Relaxed structures: P4/mbm KAlF4(001) on P63/mmc InSe(0001)

3 cells of KAlF4(001) on 5 of InSe(0001), with [110] along [1-100]; the film is strained by −1.0% and −4.8% in the plane and +1.5% along its normal. The learned potential PET-MAD placed the film on the substrate, for up to three pairs of terminations. DFT then relaxed up to 6 Å on each side of the interface, with the rest of the substrate held and the rest of the film rigid, and the same atoms of each slab alone.

The interface (18 Al, 72 F, 30 In, 18 K and 30 Se atoms), relaxed in r2SCAN+rVV10:
168
Lattice="0 6.9726 0 -10.0641 -3.4863 0 0 0 56" pbc="T T F"
Se -10.058 -1.156 6.623
Se -6.032 -1.156 6.623
Se -8.045 2.33 6.623
Se -4.019 2.33 6.623
Se -2.006 5.816 6.623
In -8.045 -2.317 7.892
In -10.058 1.17 7.892
In -6.033 1.17 7.892
In -2.007 1.17 7.892
In -4.02 4.656 7.892
In -8.051 -2.324 10.69
In -6.038 1.162 10.69
In -2.013 1.162 10.69
In -4.026 4.648 10.69
In 0 4.648 10.69
Se -6.038 -1.162 11.958
Se -8.051 2.324 11.958
Se -4.026 2.324 11.958
Se 0 2.324 11.958
Se -2.013 5.811 11.958
Se -8.051 -2.324 15.087
Se -6.038 1.162 15.087
Se -2.013 1.162 15.087
Se -4.026 4.648 15.087
Se 0 4.648 15.087
In -6.038 -1.162 16.354
In -8.051 2.324 16.354
In -4.026 2.324 16.354
In 0 2.324 16.354
In -2.013 5.811 16.354
In -6.038 -1.162 19.145
In -8.051 2.324 19.145
In -4.026 2.324 19.145
In 0 2.324 19.145
In -2.013 5.811 19.145
Se -8.051 -2.324 20.413
Se -6.038 1.162 20.413
Se -2.013 1.162 20.413
Se -4.026 4.648 20.413
Se 0 4.648 20.413
Se -6.038 -1.162 23.542
Se -8.051 2.324 23.542
Se -4.026 2.324 23.542
Se 0 2.324 23.542
Se -2.013 5.811 23.542
In -8.052 -2.325 24.812
In -6.038 1.162 24.813
In -2.013 1.164 24.805
In -4.026 4.648 24.809
In 0 4.648 24.809
In -8.06 -2.313 27.606
In -6.03 1.174 27.607
In -2.013 1.165 27.593
In -4.024 4.649 27.599
In -0.001 4.649 27.599
Se -6.04 -1.156 28.865
Se -8.05 2.33 28.866
Se -4.02 2.329 28.883
Se -0.006 2.329 28.882
Se -2.012 5.813 28.867
K -8.744 0.641 31.95
K -2.034 0.657 31.948
K -5.389 4.127 31.95
F -7.306 -1.315 32.661
F -6.821 2.163 32.661
F -3.95 2.176 32.663
F -0.112 2.167 32.664
F -3.467 5.656 32.657
F -0.594 5.665 32.658
F -5.385 -0.794 34.117
F -8.739 2.692 34.118
F -2.03 2.692 34.122
Al -7.07 -1.245 34.418
Al -3.699 -1.242 34.416
F -9.961 0.5 34.417
F -7.519 0.497 34.429
F -3.251 0.5 34.418
F -0.809 0.5 34.43
Al -7.054 2.24 34.418
Al -3.715 2.244 34.42
Al -0.344 2.243 34.421
F -6.606 3.983 34.418
F -4.163 3.986 34.428
Al -0.36 5.731 34.416
F -2.03 5.24 34.746
F -8.739 -1.734 34.753
F -5.384 1.753 34.752
F -6.85 -1.169 36.182
F -3.913 -1.16 36.18
F -7.27 2.324 36.182
F -3.498 2.319 36.184
F -0.559 2.327 36.184
F -0.143 5.804 36.181
K -8.737 -2.91 37.52
K -8.738 0.577 37.521
K -5.383 0.577 37.52
K -2.028 0.577 37.521
K -5.383 4.063 37.521
K -2.028 4.063 37.52
F -7.062 -1.166 38.844
F -3.703 -1.165 38.844
F -7.058 2.321 38.844
F -3.707 2.32 38.844
F -0.348 2.321 38.844
F -0.352 5.807 38.844
F -8.736 -1.661 40.629
Al -7.059 -1.165 40.627
Al -3.704 -1.164 40.628
F -5.382 -0.669 40.625
F -9.955 0.578 40.626
F -7.516 0.579 40.627
F -3.245 0.578 40.626
F -0.807 0.579 40.627
F -5.381 1.825 40.629
Al -7.059 2.322 40.628
Al -3.704 2.321 40.627
Al -0.349 2.322 40.628
F -8.736 2.818 40.625
F -2.027 2.818 40.625
F -6.6 4.064 40.626
F -4.162 4.065 40.627
F -2.026 5.311 40.629
Al -0.349 5.808 40.627
F -7.059 -1.164 42.412
F -3.707 -1.166 42.411
F -7.062 2.32 42.411
F -3.704 2.322 42.412
F -0.352 2.32 42.411
F -0.349 5.808 42.412
K -8.737 -2.91 43.735
K -8.738 0.577 43.736
K -5.383 0.577 43.735
K -2.028 0.577 43.736
K -5.383 4.063 43.736
K -2.028 4.063 43.735
F -7.064 -1.161 45.071
F -3.711 -1.166 45.071
F -7.066 2.32 45.071
F -3.709 2.325 45.071
F -0.356 2.32 45.071
F -0.354 5.812 45.071
F -9.968 0.579 46.842
F -7.513 0.579 46.85
F -3.259 0.579 46.842
F -0.804 0.579 46.85
F -6.613 4.066 46.842
F -4.159 4.066 46.85
F -8.741 -1.668 46.858
Al -7.063 -1.164 46.853
Al -3.709 -1.163 46.853
F -5.386 -0.662 46.862
F -5.386 1.818 46.858
Al -7.063 2.323 46.853
Al -3.709 2.323 46.853
Al -0.354 2.323 46.853
F -8.741 2.824 46.862
F -2.032 2.824 46.862
F -2.031 5.305 46.858
Al -0.354 5.809 46.853
F -7.066 -1.166 48.641
F -3.707 -1.161 48.64
F -7.062 2.325 48.64
F -3.711 2.32 48.641
F -0.353 2.325 48.64
F -0.357 5.806 48.641
K -8.745 -2.909 49.368
K -5.39 0.578 49.368
K -2.035 4.064 49.368

The strained slab of P4/mbm KAlF4(001) alone (18 Al, 72 F and 18 K atoms), relaxed in r2SCAN+rVV10:
108
Lattice="0 6.9726 0 -10.0641 -3.4863 0 0 0 30.72" pbc="T T F"
K -8.73 0.646 6.65
K -2.021 0.646 6.65
K -5.376 4.132 6.65
F -7.297 -1.319 7.369
F -6.816 2.176 7.368
F -3.942 2.168 7.369
F -0.106 2.176 7.368
F -3.46 5.662 7.368
F -0.588 5.653 7.368
F -5.379 -0.796 8.825
F -8.734 2.69 8.826
F -2.025 2.691 8.825
Al -7.065 -1.244 9.127
Al -3.694 -1.243 9.127
F -9.956 0.499 9.134
F -7.513 0.499 9.124
F -3.246 0.5 9.135
F -0.803 0.499 9.124
Al -7.048 2.243 9.127
Al -3.71 2.243 9.127
Al -0.34 2.243 9.127
F -6.602 3.985 9.135
F -4.157 3.986 9.123
Al -0.356 5.729 9.127
F -8.734 -1.733 9.458
F -5.379 1.753 9.457
F -2.025 5.238 9.456
F -6.849 -1.16 10.89
F -3.912 -1.168 10.89
F -7.267 2.318 10.89
F -3.494 2.326 10.89
F -0.558 2.318 10.89
F -0.14 5.812 10.89
K -8.734 -2.909 12.236
K -8.734 0.577 12.236
K -5.379 0.577 12.236
K -2.025 0.577 12.236
K -5.379 4.063 12.236
K -2.025 4.063 12.236
F -7.058 -1.165 13.559
F -3.7 -1.165 13.559
F -7.054 2.322 13.559
F -3.703 2.321 13.559
F -0.345 2.322 13.559
F -0.349 5.807 13.559
F -8.732 -1.661 15.344
Al -7.055 -1.164 15.343
Al -3.7 -1.164 15.343
F -5.378 -0.668 15.34
F -9.951 0.579 15.341
F -7.513 0.579 15.343
F -3.242 0.579 15.341
F -0.803 0.579 15.343
F -5.377 1.825 15.344
Al -7.055 2.323 15.343
Al -3.7 2.322 15.343
Al -0.346 2.323 15.343
F -8.733 2.818 15.34
F -2.023 2.818 15.34
F -6.597 4.065 15.341
F -4.158 4.066 15.343
F -2.023 5.312 15.344
Al -0.346 5.808 15.343
F -7.055 -1.164 17.127
F -3.703 -1.165 17.127
F -7.058 2.321 17.127
F -3.701 2.322 17.127
F -0.349 2.321 17.127
F -0.346 5.809 17.127
K -8.734 -2.909 18.451
K -8.734 0.577 18.452
K -5.379 0.577 18.451
K -2.025 0.577 18.452
K -5.379 4.063 18.452
K -2.025 4.063 18.451
F -7.06 -1.16 19.787
F -3.707 -1.165 19.787
F -7.062 2.321 19.787
F -3.706 2.326 19.787
F -0.353 2.321 19.787
F -0.351 5.812 19.787
F -8.737 -1.668 21.573
Al -7.06 -1.163 21.569
Al -3.705 -1.162 21.569
F -5.383 -0.661 21.578
F -9.964 0.58 21.557
F -7.51 0.58 21.565
F -3.255 0.58 21.557
F -0.8 0.58 21.565
F -5.382 1.819 21.573
Al -7.06 2.324 21.569
Al -3.705 2.323 21.569
Al -0.35 2.324 21.569
F -8.737 2.825 21.578
F -2.028 2.825 21.578
F -6.61 4.066 21.557
F -4.155 4.066 21.565
F -2.028 5.305 21.573
Al -0.351 5.809 21.569
F -7.062 -1.166 23.356
F -3.704 -1.16 23.355
F -7.059 2.326 23.355
F -3.708 2.321 23.356
F -0.349 2.326 23.355
F -0.353 5.807 23.356
K -8.741 -2.908 24.083
K -5.386 0.578 24.083
K -2.032 4.065 24.083
